Relaxed surfaces of ScGe3 (Pm-3m)

Miller indices refer to the conventional cell with roughly a = 4.2 Å. A slab's termination, or an adsorbate's site, needn't be the most stable one. Unless it was free, the lattice is the bulk crystal's, which may come from another functional.

A (111) slab (18 Ge and 6 Sc atoms), relaxed in r2SCAN:
24
Lattice="5.8885 0 0 2.9442 5.0996 0 0 0 26.9198" pbc="T T F"
Ge 4.571 2.639 7.361
Ge 7.206 2.639 7.361
Ge 5.888 4.921 7.361
Sc 0 0 7.677
Ge 1.576 0.91 9.769
Ge 4.312 0.91 9.769
Ge 2.944 3.279 9.769
Sc 5.888 3.4 10.05
Sc 2.944 1.7 12.215
Ge 5.888 1.657 12.297
Ge 4.38 4.271 12.297
Ge 7.397 4.271 12.297
Ge 2.944 0.043 14.623
Ge 1.509 2.529 14.623
Ge 4.38 2.529 14.623
Sc 0 0 14.705
Sc 5.888 3.4 16.87
Ge 1.368 0.79 17.151
Ge 4.521 0.79 17.151
Ge 2.944 3.52 17.151
Sc 2.944 1.7 19.243
Ge 5.888 1.878 19.559
Ge 4.571 4.16 19.559
Ge 7.206 4.16 19.559

A (100) slab (24 Ge and 8 Sc atoms), relaxed in r2SCAN:
32
Lattice="4.1638 0 0 0 8.3276 0 0 0 31.5552" pbc="T T F"
Ge 0 6.479 7.361
Ge 2.082 8.26 7.391
Ge 2.082 1.954 9.08
Ge 2.082 6.196 9.156
Sc 0 4.063 9.575
Sc 0 0.042 9.686
Ge 2.082 0.076 11.526
Ge 0 6.172 11.53
Ge 0 2.09 11.587
Ge 2.082 4.197 11.567
Sc 0 8.255 13.51
Ge 2.082 2.081 13.618
Sc 0 4.118 13.649
Ge 2.082 6.204 13.604
Ge 2.082 0.194 15.755
Ge 0 2.09 15.782
Ge 2.082 4.358 15.801
Ge 0 6.254 15.773
Ge 2.082 6.245 17.937
Sc 0 8.282 17.907
Ge 2.082 2.04 17.951
Sc 0 4.091 18.045
Ge 2.082 0.033 19.988
Ge 0 2.009 20.025
Ge 2.082 4.24 20.03
Ge 0 6.254 19.969
Sc 0 4.206 21.869
Sc 0 8.227 21.98
Ge 2.082 2.032 22.399
Ge 2.082 6.118 22.475
Ge 0 2.315 24.194
Ge 2.082 4.096 24.164

A (221) slab (24 Ge and 8 Sc atoms), relaxed in r2SCAN:
32
Lattice="5.8885 0 0 2.9442 8.8327 0 0 0 26.0035" pbc="T T F"
Ge 4.568 1.105 7.435
Ge 3.203 7.954 7.976
Ge 2.199 5.672 8.429
Sc 6.075 7.688 8.512
Ge 5.949 2.731 8.749
Ge 4.708 5.144 8.913
Sc 2.839 3.009 9.727
Ge 4.623 0.7 10.002
Ge 1.409 0.445 10.245
Ge 5.65 6.793 10.997
Sc 2.628 6.904 11.067
Ge 4.373 4.478 11.526
Ge 7.164 4.361 11.681
Ge 2.619 1.996 12.305
Sc 5.489 1.951 12.334
Ge 4.214 8.39 12.897
Ge 7.156 8.294 13.108
Ge 2.623 5.858 13.697
Sc 5.498 5.897 13.673
Ge 1.278 3.49 14.323
Ge 4.372 3.374 14.478
Sc 2.629 0.949 14.94
Ge 5.649 1.062 15.008
Ge 7.3 7.409 15.753
Ge 4.624 7.155 15.999
Sc 2.846 4.848 16.275
Ge 4.715 2.71 17.09
Ge 5.951 5.119 17.246
Sc 0.187 0.162 17.492
Ge 2.209 2.175 17.583
Ge 6.148 8.723 18.031
Ge 4.568 6.742 18.565

A (211) slab (42 Ge and 14 Sc atoms), relaxed in r2SCAN:
56
Lattice="5.8885 0 0 0 14.4238 0 0 0 26.799" pbc="T T F"
Ge 2.944 0.014 7.836
Ge 1.632 9.588 8.05
Ge 4.256 9.588 8.05
Sc 0 14.244 8.081
Ge 1.393 2.309 8.328
Ge 4.496 2.309 8.328
Ge 0 11.495 8.747
Ge 0 4.681 9.042
Sc 2.944 4.625 9.243
Ge 1.448 7.367 9.421
Ge 4.44 7.367 9.421
Sc 2.944 11.964 9.552
Ge 1.563 14.329 10.26
Ge 4.325 14.329 10.26
Ge 2.944 9.373 10.551
Ge 2.944 2.343 10.865
Sc 0 9.623 10.929
Sc 0 2.135 11.04
Ge 1.343 4.826 11.483
Ge 4.545 4.826 11.483
Ge 1.484 11.96 11.955
Ge 4.405 11.96 11.955
Sc 2.944 7.135 12.295
Ge 0 7.179 12.315
Sc 2.944 0.053 12.745
Ge 0 14.339 12.805
Ge 1.472 2.404 13.4
Ge 4.416 2.404 13.4
Ge 1.472 9.616 13.4
Ge 4.416 9.616 13.4
Ge 2.944 4.893 13.994
Sc 0 4.755 14.054
Sc 0 12.097 14.504
Ge 2.944 12.053 14.484
Ge 1.461 7.272 14.844
Ge 4.428 7.272 14.844
Ge 1.601 14.406 15.316
Ge 4.287 14.406 15.316
Sc 2.944 2.673 15.759
Ge 0 2.465 15.934
Sc 2.944 9.609 15.87
Ge 0 9.858 16.248
Ge 1.381 4.903 16.539
Ge 4.507 4.903 16.539
Sc 0 7.268 17.247
Ge 1.496 11.865 17.378
Ge 4.392 11.865 17.378
Sc 0 0.183 17.556
Ge 2.944 0.127 17.757
Ge 2.944 7.737 18.052
Ge 1.552 2.499 18.471
Ge 4.337 2.499 18.471
Sc 2.944 4.987 18.718
Ge 1.312 9.644 18.749
Ge 4.577 9.644 18.749
Ge 0 4.794 18.963
